Relaxed structures from a DFT study of Ga on Rh's site at the 1/2⟨110⟩ edge dislocation in Rh (Fm-3m)

They can include metastable forms and reference structures, such as a clean host or a free molecule. Learned potentials proposed many of the starting structures, and made any amorphous part.

The defect in the perfect supercell (GaRh287), relaxed in PBEsol with the first 48 atoms held:
288
Lattice="21.3903 0 0 10.6951 19.6482 0 0 0 9.2623" pbc="T T T"
Rh 5.348 6.549 0
Rh 8.021 6.549 0
Rh 10.695 6.549 0
Rh 13.369 6.549 0
Rh 9.358 2.183 0.772
Rh 17.38 8.733 0.772
Rh 20.053 8.733 0.772
Rh 22.727 8.733 0.772
Rh 20.053 15.282 0.772
Rh 8.021 4.366 1.544
Rh 10.695 4.366 1.544
Rh 18.717 10.916 1.544
Rh 21.39 10.916 1.544
Rh 9.358 0 2.316
Rh 6.685 6.549 2.316
Rh 9.358 6.549 2.316
Rh 12.032 6.549 2.316
Rh 20.053 13.099 2.316
Rh 16.043 8.733 3.087
Rh 18.717 8.733 3.087
Rh 21.39 8.733 3.087
Rh 24.064 8.733 3.087
Rh 9.358 4.366 3.859
Rh 20.053 10.916 3.859
Rh 5.348 6.549 4.631
Rh 8.021 6.549 4.631
Rh 10.695 6.549 4.631
Rh 13.369 6.549 4.631
Rh 9.358 2.183 5.403
Rh 17.38 8.733 5.403
Rh 20.053 8.733 5.403
Rh 22.727 8.733 5.403
Rh 20.053 15.282 5.403
Rh 8.021 4.366 6.175
Rh 10.695 4.366 6.175
Rh 18.717 10.916 6.175
Rh 21.39 10.916 6.175
Rh 9.358 0 6.947
Rh 6.685 6.549 6.947
Rh 9.358 6.549 6.947
Rh 12.032 6.549 6.947
Rh 20.053 13.099 6.947
Rh 16.043 8.733 7.719
Rh 18.717 8.733 7.719
Rh 21.39 8.733 7.719
Rh 24.064 8.733 7.719
Rh 9.358 4.366 8.49
Rh 20.053 10.916 8.49
Rh 0.003 0.007 0.002
Rh 2.674 -0.001 0.003
Rh 5.349 0.001 0.001
Rh 8.022 -0.001 0
Rh 10.695 -0.001 0
Rh 13.367 0.002 0.001
Rh 16.042 0 0.002
Rh 18.714 0.004 0.002
Rh 16.043 6.549 0.001
Rh 24.064 6.55 0.001
Rh 18.717 6.55 0.001
Rh 21.39 6.55 0.001
Rh 8.023 13.097 0.001
Rh 10.693 13.098 0.001
Rh 13.368 13.099 -0.001
Rh 16.043 13.099 0
Rh 18.717 13.099 0
Rh 21.39 13.099 0
Rh 24.064 13.099 0
Rh 26.739 13.1 0
Rh 1.341 2.19 0.774
Rh 4.013 2.184 0.773
Rh 6.685 2.183 0.773
Rh 12.031 2.183 0.772
Rh 14.703 2.184 0.773
Rh 17.377 2.189 0.773
Rh 20.054 2.185 0.77
Rh 6.684 8.732 0.772
Rh 9.358 8.732 0.771
Rh 12.032 8.732 0.772
Rh 14.706 8.731 0.772
Rh 25.401 8.732 0.772
Rh 9.357 15.277 0.777
Rh 12.029 15.283 0.771
Rh 14.705 15.284 0.771
Rh 17.38 15.281 0.772
Rh 22.726 15.281 0.772
Rh 25.402 15.284 0.771
Rh 28.078 15.284 0.771
Rh 2.671 4.362 1.543
Rh 5.348 4.367 1.544
Rh 13.369 4.367 1.544
Rh 16.045 4.362 1.542
Rh 18.718 4.369 1.545
Rh 21.39 4.369 1.545
Rh 8.021 10.913 1.544
Rh 10.696 10.913 1.544
Rh 13.369 10.915 1.543
Rh 16.043 10.915 1.544
Rh 24.064 10.915 1.544
Rh 26.738 10.916 1.544
Rh 10.696 17.465 1.547
Rh 13.366 17.467 1.549
Rh 16.045 17.465 1.547
Rh 18.717 17.465 1.544
Rh 21.389 17.465 1.544
Rh 24.062 17.465 1.547
Rh 26.74 17.468 1.55
Rh 29.409 17.465 1.547
Rh 1.339 0.001 2.314
Rh 4.011 0 2.316
Rh 6.685 0 2.316
Rh 12.031 0.001 2.316
Rh 14.706 0.001 2.315
Rh 17.377 0.002 2.314
Rh 4.01 6.549 2.316
Rh 14.707 6.548 2.316
Rh 17.38 6.55 2.316
Rh 20.054 6.548 2.318
Rh 22.728 6.55 2.316
Rh 9.358 13.093 2.321
Rh 12.031 13.1 2.316
Rh 14.706 13.099 2.315
Rh 17.38 13.099 2.316
Rh 22.727 13.099 2.316
Rh 25.401 13.099 2.315
Rh 28.076 13.1 2.316
Rh 30.748 19.646 2.314
Rh 2.676 2.183 3.091
Rh 5.348 2.183 3.088
Rh 8.021 2.183 3.088
Rh 10.695 2.183 3.088
Rh 13.368 2.183 3.088
Rh 16.041 2.183 3.09
Rh 18.715 2.183 3.084
Rh 21.391 2.184 3.084
Rh 5.348 8.733 3.088
Rh 8.021 8.732 3.088
Rh 10.695 8.732 3.088
Rh 13.369 8.733 3.088
Rh 10.695 15.284 3.091
Rh 13.369 15.281 3.086
Rh 16.044 15.281 3.088
Rh 18.717 15.282 3.087
Rh 21.39 15.281 3.088
Rh 24.063 15.281 3.087
Rh 26.737 15.282 3.087
Rh 29.413 15.283 3.092
Rh 4.011 4.366 3.86
Rh 6.684 4.366 3.86
Rh 12.032 4.366 3.86
Rh 14.705 4.366 3.86
Rh 17.379 4.367 3.86
Rh 20.053 4.362 3.863
Rh 22.728 4.367 3.861
Rh 6.683 10.915 3.859
Rh 9.358 10.92 3.856
Rh 12.033 10.915 3.859
Rh 14.706 10.916 3.859
Rh 17.38 10.916 3.859
Rh 22.727 10.916 3.859
Rh 25.401 10.916 3.86
Rh 12.04 17.465 3.861
Rh 14.711 17.465 3.86
Rh 17.381 17.465 3.86
Rh 20.053 17.465 3.86
Rh 22.726 17.465 3.86
Rh 25.396 17.465 3.86
Rh 28.067 17.465 3.86
Rh 30.749 17.465 3.86
Rh -0.001 -0.001 4.628
Rh 2.674 0 4.634
Rh 5.348 0.001 4.633
Rh 8.021 0.001 4.632
Rh 10.695 0.001 4.632
Rh 13.368 0.001 4.632
Rh 16.042 0 4.634
Rh 18.717 -0.002 4.629
Rh 16.043 6.549 4.631
Rh 18.717 6.55 4.631
Rh 24.064 6.549 4.631
Rh 21.39 6.55 4.632
Rh 8.02 13.098 4.636
Rh 10.696 13.098 4.636
Rh 13.371 13.098 4.629
Rh 16.043 13.099 4.631
Rh 18.717 13.099 4.631
Rh 21.39 13.099 4.631
Rh 24.063 13.099 4.631
Rh 26.736 13.099 4.629
Rh 1.335 2.182 5.404
Rh 4.01 2.183 5.404
Rh 6.684 2.183 5.404
Rh 12.032 2.183 5.404
Rh 14.705 2.183 5.404
Rh 17.381 2.183 5.404
Rh 20.054 2.188 5.399
Rh 6.684 8.732 5.403
Rh 9.358 8.733 5.402
Rh 12.032 8.732 5.403
Rh 14.705 8.734 5.403
Rh 25.401 8.733 5.403
Rh 9.358 15.284 5.407
Rh 12.034 15.28 5.406
Rh 14.706 15.281 5.405
Rh 17.381 15.281 5.404
Rh 22.726 15.282 5.403
Rh 25.401 15.282 5.404
Rh 28.073 15.281 5.407
Rh 2.674 4.366 6.176
Rh 5.347 4.367 6.175
Rh 13.369 4.367 6.175
Rh 16.042 4.367 6.176
Rh 18.716 4.369 6.175
Rh 21.391 4.369 6.175
Rh 8.022 10.912 6.175
Rh 10.694 10.912 6.175
Rh 13.367 10.92 6.177
Rh 16.043 10.915 6.175
Rh 24.064 10.915 6.175
Rh 26.74 10.92 6.177
Rh 10.698 17.465 6.173
Rh 13.367 17.462 6.171
Rh 16.045 17.465 6.173
Rh 18.718 17.465 6.176
Rh 21.39 17.465 6.176
Rh 24.062 17.465 6.173
Rh 26.741 17.463 6.171
Rh 29.411 17.465 6.174
Rh 1.334 -0.002 6.95
Rh 4.01 -0.001 6.949
Rh 6.685 0.001 6.947
Rh 12.031 0.001 6.947
Rh 14.707 -0.002 6.949
Rh 17.383 -0.001 6.95
Rh 20.054 0.004 6.944
Rh 4.011 6.55 6.947
Rh 14.705 6.551 6.947
Rh 17.379 6.551 6.947
Rh 20.053 6.55 6.948
Rh 22.727 6.551 6.947
Rh 9.358 13.097 6.95
Rh 12.035 13.092 6.947
Rh 14.709 13.098 6.947
Rh 17.38 13.099 6.947
Rh 22.727 13.099 6.947
Rh 25.398 13.098 6.947
Rh 28.071 13.092 6.946
Rh 2.673 2.183 7.72
Rh 5.348 2.183 7.719
Rh 8.022 2.183 7.719
Rh 10.694 2.183 7.719
Rh 13.369 2.183 7.719
Rh 16.044 2.183 7.72
Rh 18.719 2.184 7.719
Rh 21.389 2.185 7.719
Rh 5.347 8.732 7.718
Rh 8.022 8.732 7.718
Rh 10.695 8.732 7.718
Rh 13.369 8.732 7.718
Rh 10.698 15.278 7.719
Rh 13.37 15.282 7.718
Rh 16.045 15.28 7.718
Rh 18.717 15.283 7.719
Rh 21.39 15.283 7.719
Rh 24.063 15.281 7.719
Rh 26.738 15.282 7.718
Rh 29.408 15.275 7.718
Rh 4.011 4.366 8.49
Rh 6.684 4.366 8.49
Rh 12.032 4.366 8.491
Rh 14.705 4.367 8.49
Rh 17.38 4.369 8.489
Rh 20.053 4.365 8.491
Rh 22.727 4.369 8.49
Rh 6.684 10.913 8.492
Rh 9.358 10.917 8.491
Rh 12.032 10.913 8.492
Rh 14.707 10.915 8.492
Rh 17.38 10.916 8.491
Rh 22.727 10.916 8.491
Rh 25.4 10.916 8.491
Rh 12.039 17.464 8.49
Rh 14.712 17.465 8.491
Rh 17.372 17.465 8.491
Rh 20.053 17.465 8.491
Rh 22.735 17.465 8.491
Rh 25.395 17.465 8.492
Rh 28.068 17.466 8.492
Ga 30.749 17.465 8.491
